Relaxed structures from a DFT study of HfCl4 adsorbed on θ-TaN(0001), with a full layer of NH in the places of the next N

They can include metastable forms and reference structures, such as a clean host or a free molecule. Learned potentials proposed many of the starting structures, and made any amorphous part.

A slab (Cl4H12HfN48Ta48), relaxed in r2SCAN+rVV10 with the first 36 atoms held:
113
Lattice="10.1499 0 0 -5.0749 8.79 0 0 0 32" pbc="T T F"
Ta 0 0 5
Ta 5.075 0 5
Ta 2.537 1.465 5
Ta 7.612 1.465 5
Ta 0 2.93 5
Ta 5.075 2.93 5
Ta -2.537 4.395 5
Ta 2.537 4.395 5
Ta 0 5.86 5
Ta 5.075 5.86 5
Ta -2.537 7.325 5
Ta 2.537 7.325 5
N 3.383 0 6.44
N 8.458 0 6.44
N 0.846 1.465 6.44
N 5.921 1.465 6.44
N -1.692 2.93 6.44
N 3.383 2.93 6.44
N 0.846 4.395 6.44
N 5.921 4.395 6.44
N -1.692 5.86 6.44
N 3.383 5.86 6.44
N -4.229 7.325 6.44
N 0.846 7.325 6.44
Ta 0 0 7.88
Ta 5.075 0 7.88
Ta 2.537 1.465 7.88
Ta 7.612 1.465 7.88
Ta 0 2.93 7.88
Ta 5.075 2.93 7.88
Ta -2.537 4.395 7.88
Ta 2.537 4.395 7.88
Ta 0 5.86 7.88
Ta 5.075 5.86 7.88
Ta -2.537 7.325 7.88
Ta 2.537 7.325 7.88
N 3.383 0 9.313
N 0.845 1.465 9.314
N 5.92 1.464 9.313
N -1.692 2.929 9.313
N 3.383 2.929 9.313
N 0.845 4.395 9.313
N 5.921 4.394 9.314
N -1.691 5.859 9.313
N 3.384 5.86 9.313
N -4.23 7.324 9.313
N 0.846 7.325 9.314
N 3.383 8.789 9.313
Ta 2.533 1.466 10.769
Ta 7.61 1.462 10.769
Ta -0.003 2.931 10.77
Ta 5.075 2.928 10.771
Ta -2.535 4.393 10.77
Ta 2.536 4.394 10.768
Ta -0.001 5.859 10.771
Ta 5.078 5.857 10.769
Ta -2.538 7.324 10.768
Ta 2.537 7.321 10.768
Ta -0.004 8.788 10.769
Ta 5.073 8.789 10.771
N 3.374 0.001 12.174
N 0.837 1.472 12.176
N 5.916 1.461 12.174
N 3.38 2.934 12.176
N 8.457 2.927 12.177
N 0.842 4.4 12.176
N 5.931 4.391 12.176
N -1.686 5.859 12.176
N 3.389 5.852 12.174
N -4.224 7.324 12.176
N 0.843 7.32 12.18
N 3.382 8.784 12.174
Ta 2.519 1.476 13.644
Ta 7.606 1.454 13.633
Ta -0.006 2.939 13.646
Ta 5.072 2.93 13.643
Ta -2.527 4.395 13.645
Ta 2.534 4.399 13.625
Ta 5.093 5.849 13.644
Ta -2.532 7.324 13.625
Ta 2.54 7.307 13.639
Ta -5.073 8.787 13.643
Ta -0.017 8.783 13.639
Ta 0.011 5.879 13.656
N 3.383 0.006 14.853
N 8.461 0.005 14.863
N 0.843 1.453 14.854
N 5.923 1.47 14.863
N 3.376 2.937 14.871
N 8.446 2.909 14.872
N 5.912 4.386 14.854
N 3.389 5.862 14.853
N -4.22 7.323 14.871
N 0.867 7.361 14.869
N 0.782 4.393 14.981
N -1.662 5.804 14.981
H 1.511 4.306 15.709
H -2.102 6.391 15.709
H 8.463 0.016 15.878
H 0.801 1.531 15.87
H 5.932 1.477 15.878
H 8.346 2.737 15.871
H 3.414 2.927 15.885
H 6.001 4.389 15.87
H 3.346 5.879 15.869
H 0.913 7.441 15.883
H 5.903 7.351 15.885
H -1.656 8.767 15.869
Hf -0.522 4.955 16.763
Cl 0.063 2.757 17.673
Cl 7.431 4.363 17.673
Cl 1.687 5.59 17.659
Cl -1.077 7.187 17.658

A slab (Cl4H12HfN48Ta48), relaxed in rev-vdW-DF2 with the first 36 atoms held:
113
Lattice="10.1844 0 0 -5.0922 8.8199 0 0 0 32.1088" pbc="T T F"
Ta 0 0 5.017
Ta 5.092 0 5.017
Ta 2.546 1.47 5.017
Ta 7.638 1.47 5.017
Ta 0 2.94 5.017
Ta 5.092 2.94 5.017
Ta -2.546 4.41 5.017
Ta 2.546 4.41 5.017
Ta 0 5.88 5.017
Ta 5.092 5.88 5.017
Ta -2.546 7.35 5.017
Ta 2.546 7.35 5.017
N 3.394 0 6.462
N 8.487 0 6.462
N 0.849 1.47 6.462
N 5.941 1.47 6.462
N -1.698 2.94 6.462
N 3.395 2.94 6.462
N 0.849 4.41 6.462
N 5.941 4.41 6.462
N -1.698 5.88 6.462
N 3.394 5.88 6.462
N -4.243 7.35 6.462
N 0.849 7.35 6.462
Ta 0 0 7.907
Ta 5.092 0 7.907
Ta 2.546 1.47 7.907
Ta 7.638 1.47 7.907
Ta 0 2.94 7.907
Ta 5.092 2.94 7.907
Ta -2.546 4.41 7.907
Ta 2.546 4.41 7.907
Ta 0 5.88 7.907
Ta 5.092 5.88 7.907
Ta -2.546 7.35 7.907
Ta 2.546 7.35 7.907
N 3.394 0 9.345
N 8.487 -0.001 9.345
N 0.848 1.47 9.346
N 5.94 1.47 9.345
N -1.698 2.94 9.345
N 3.394 2.939 9.345
N 0.848 4.41 9.344
N 5.941 4.41 9.346
N -1.697 5.879 9.344
N 3.395 5.88 9.345
N -4.244 7.349 9.345
N 0.849 7.35 9.346
Ta 10.183 -0.001 10.807
Ta 2.542 1.472 10.806
Ta 7.637 1.467 10.805
Ta -0.002 2.942 10.806
Ta 5.093 2.939 10.807
Ta -2.544 4.409 10.806
Ta 2.545 4.41 10.804
Ta -0.001 5.879 10.808
Ta 5.096 5.878 10.806
Ta -2.546 7.349 10.804
Ta 2.546 7.346 10.805
Ta -0.003 8.818 10.805
N 3.386 0.002 12.215
N 0.841 1.478 12.217
N 5.937 1.467 12.213
N 3.392 2.945 12.216
N 8.486 2.938 12.217
N 0.845 4.415 12.218
N 5.952 4.407 12.217
N -1.691 5.88 12.218
N 3.4 5.873 12.215
N 0.846 7.345 12.221
N -4.238 7.35 12.216
N 3.394 8.815 12.213
Ta 2.532 1.479 13.688
Ta 7.633 1.461 13.676
Ta -0.005 2.946 13.69
Ta 5.09 2.941 13.687
Ta -2.538 4.409 13.689
Ta 2.542 4.415 13.67
Ta 0.011 5.899 13.703
Ta 5.107 5.872 13.688
Ta -2.54 7.349 13.67
Ta 2.548 7.337 13.682
Ta -5.09 8.819 13.687
Ta -0.013 8.815 13.683
N 3.394 0.005 14.906
N 8.49 0.005 14.915
N 0.847 1.46 14.906
N 5.943 1.476 14.915
N 3.388 2.948 14.922
N 8.476 2.922 14.925
N 5.933 4.404 14.906
N 3.399 5.882 14.906
N -4.233 7.348 14.922
N 0.868 7.384 14.922
N 0.788 4.407 15.028
N -1.671 5.826 15.028
H 1.517 4.333 15.773
H -2.099 6.42 15.773
H 8.492 0.014 15.938
H 0.804 1.543 15.931
H 5.95 1.482 15.938
H 8.375 2.747 15.933
H 3.424 2.94 15.945
H 6.027 4.407 15.931
H 3.354 5.894 15.931
H -4.258 7.376 15.945
H 0.909 7.454 15.945
H -1.665 8.792 15.931
Hf -0.533 4.957 16.814
Cl 0.054 2.752 17.733
Cl 7.448 4.363 17.733
Cl 1.683 5.594 17.72
Cl -1.089 7.195 17.72

A slab (Cl4H12HfN48Ta48), relaxed in vdW-DF2 with the first 36 atoms held:
113
Lattice="10.427 0 0 -5.2135 9.03 0 0 0 32.8736" pbc="T T F"
Ta 0 0 5.137
Ta 5.214 0 5.137
Ta 2.606 1.505 5.137
Ta 7.82 1.505 5.137
Ta 0 3.01 5.137
Ta 5.214 3.01 5.137
Ta -2.606 4.515 5.137
Ta 2.606 4.515 5.137
Ta 0 6.02 5.137
Ta 5.213 6.02 5.137
Ta -2.606 7.525 5.137
Ta 2.606 7.525 5.137
N 3.475 0 6.616
N 8.689 0 6.616
N 0.869 1.505 6.616
N 6.083 1.505 6.616
N -1.738 3.01 6.616
N 3.475 3.01 6.616
N 0.869 4.515 6.616
N 6.083 4.515 6.616
N -1.738 6.02 6.616
N 3.475 6.02 6.616
N -4.345 7.525 6.616
N 0.869 7.525 6.616
Ta 0 0 8.095
Ta 5.214 0 8.095
Ta 2.606 1.505 8.095
Ta 7.82 1.505 8.095
Ta 0 3.01 8.095
Ta 5.214 3.01 8.095
Ta -2.606 4.515 8.095
Ta 2.606 4.515 8.095
Ta 0 6.02 8.095
Ta 5.213 6.02 8.095
Ta -2.606 7.525 8.095
Ta 2.606 7.525 8.095
N 3.475 0 9.566
N 0.868 1.505 9.567
N 6.081 1.504 9.566
N -1.738 3.01 9.566
N 3.475 3.009 9.566
N 0.868 4.515 9.566
N 6.083 4.514 9.567
N -1.737 6.019 9.566
N 3.476 6.019 9.566
N -4.345 7.524 9.566
N 0.868 7.524 9.567
N 3.475 9.029 9.566
Ta 10.426 -0.001 11.065
Ta 2.602 1.506 11.064
Ta 7.818 1.502 11.063
Ta -0.003 3.012 11.066
Ta 5.213 3.008 11.065
Ta -2.604 4.513 11.066
Ta 2.605 4.515 11.063
Ta -0.001 6.019 11.069
Ta 5.217 6.017 11.064
Ta -2.606 7.524 11.063
Ta 2.607 7.521 11.062
Ta -0.004 9.028 11.062
N 3.465 0.002 12.505
N 0.86 1.512 12.508
N 6.076 1.501 12.503
N 3.472 3.015 12.507
N 8.688 3.008 12.508
N 0.865 4.521 12.51
N 6.093 4.511 12.508
N -1.73 6.02 12.51
N 3.482 6.012 12.505
N -4.339 7.524 12.507
N 0.865 7.518 12.513
N 3.475 9.023 12.503
Ta 2.587 1.519 14.016
Ta 7.812 1.491 14.001
Ta -0.005 3.024 14.021
Ta 5.208 3.011 14.014
Ta -2.592 4.517 14.021
Ta 2.603 4.523 13.996
Ta 0.012 6.041 14.04
Ta 5.235 6.01 14.016
Ta -2.598 7.526 13.996
Ta 2.61 7.505 14.008
Ta -5.21 9.026 14.014
Ta -0.019 9.023 14.008
N 3.473 0.009 15.239
N 8.692 0.003 15.248
N 0.864 1.494 15.244
N 6.083 1.509 15.248
N 8.666 2.97 15.246
N 6.075 4.505 15.244
N 3.485 6.022 15.239
N 3.468 3.019 15.258
N -4.333 7.523 15.258
N 0.895 7.57 15.257
N 0.788 4.51 15.399
N -1.702 5.947 15.399
H 1.504 4.361 16.122
H -2.19 6.493 16.122
H 8.688 0.013 16.266
H 0.835 1.546 16.264
H 6.094 1.511 16.266
H 8.595 2.848 16.255
H 3.503 3.009 16.276
H 6.136 4.505 16.264
H 3.449 6.037 16.259
H -4.359 7.549 16.276
H 0.95 7.664 16.27
H -1.71 9.016 16.259
Hf -0.498 5.158 17.298
Cl 0.092 2.902 18.177
Cl 7.68 4.541 18.177
Cl 1.764 5.801 18.16
Cl -1.072 7.439 18.159
